Relaxed surfaces of Ru3Ta2 (I4/mmm)

Miller indices refer to the conventional cell with roughly a = 3.1 Å, c = 15.6 Å. A slab's termination, or an adsorbate's site, needn't be the most stable one. Unless it was free, the lattice is the bulk crystal's, which may come from another functional.

A (001) slab (6 Ru and 4 Ta atoms, net moment 0.6 μB), relaxed in r2SCAN:
10
Lattice="3.1648 0 0 0 3.1648 0 0 0 28.5963" pbc="T T F"
Ru 0 0 7.512
Ta 1.582 1.582 8.757
Ru 0 0 10.41
Ta 1.582 1.582 12.056
Ru 0 0 13.357
Ru 1.582 1.582 15.239
Ta 0 0 16.54
Ru 1.582 1.582 18.187
Ta 0 0 19.839
Ru 1.582 1.582 21.084

A (001) slab with H added as an adsorbate (1 H, 24 Ru and 16 Ta atoms, net moment 2.9 μB), relaxed in r2SCAN with the first 20 atoms held:
41
Lattice="6.3297 0 0 0 6.3297 0 0 0 28.5963" pbc="T T F"
Ru 0 0 6.262
Ru 3.165 0 6.262
Ru 0 3.165 6.262
Ru 3.165 3.165 6.262
Ta 1.582 1.582 7.507
Ta 4.747 1.582 7.507
Ta 1.582 4.747 7.507
Ta 4.747 4.747 7.507
Ru 0 0 9.16
Ru 3.165 0 9.16
Ru 0 3.165 9.16
Ru 3.165 3.165 9.16
Ta 1.582 1.582 10.806
Ta 4.747 1.582 10.806
Ta 1.582 4.747 10.806
Ta 4.747 4.747 10.806
Ru 0 0 12.107
Ru 3.165 0 12.107
Ru 0 3.165 12.107
Ru 3.165 3.165 12.107
Ru 1.582 1.582 13.977
Ru 4.747 1.582 13.997
Ru 1.582 4.747 13.997
Ru 4.747 4.747 13.997
Ta 0.001 0.001 15.297
Ta 3.164 0.001 15.297
Ta 0.001 3.164 15.297
Ta 3.164 3.164 15.297
Ru 1.582 1.582 16.921
Ru 4.747 1.582 16.951
Ru 1.582 4.747 16.951
Ru 4.747 4.747 16.952
Ta 0.009 0.009 18.601
Ta 3.156 0.009 18.601
Ta 0.009 3.156 18.601
Ta 3.156 3.156 18.601
Ru 1.582 1.582 19.893
Ru 4.747 1.582 19.866
Ru 1.582 4.747 19.866
Ru 4.747 4.747 19.852
H 1.582 1.582 21.536

A (001) slab with H added as an adsorbate (1 H, 24 Ru and 16 Ta atoms, net moment 2.9 μB), relaxed in r2SCAN with the first 20 atoms held:
41
Lattice="6.3297 0 0 0 6.3297 0 0 0 28.5963" pbc="T T F"
Ru 0 0 6.262
Ru 3.165 0 6.262
Ru 0 3.165 6.262
Ru 3.165 3.165 6.262
Ta 1.582 1.582 7.507
Ta 4.747 1.582 7.507
Ta 1.582 4.747 7.507
Ta 4.747 4.747 7.507
Ru 0 0 9.16
Ru 3.165 0 9.16
Ru 0 3.165 9.16
Ru 3.165 3.165 9.16
Ta 1.582 1.582 10.806
Ta 4.747 1.582 10.806
Ta 1.582 4.747 10.806
Ta 4.747 4.747 10.806
Ru 0 0 12.107
Ru 3.165 0 12.107
Ru 0 3.165 12.107
Ru 3.165 3.165 12.107
Ru 1.582 1.587 13.995
Ru 4.747 1.59 13.989
Ru 1.582 4.742 13.995
Ru 4.747 4.74 13.989
Ta 3.167 0 15.282
Ta 6.328 0 15.282
Ta 0 3.165 15.305
Ta 3.165 3.165 15.305
Ru 1.582 1.595 16.944
Ru 4.747 1.603 16.94
Ru 1.582 4.734 16.944
Ru 4.747 4.727 16.94
Ta 0.01 0 18.541
Ta 3.155 0 18.541
Ta 3.185 3.165 18.641
Ta 6.31 3.165 18.641
Ru 4.747 1.45 19.872
Ru 1.582 1.561 19.853
Ru 1.582 4.769 19.853
Ru 4.747 4.88 19.872
H 4.747 0 21.101
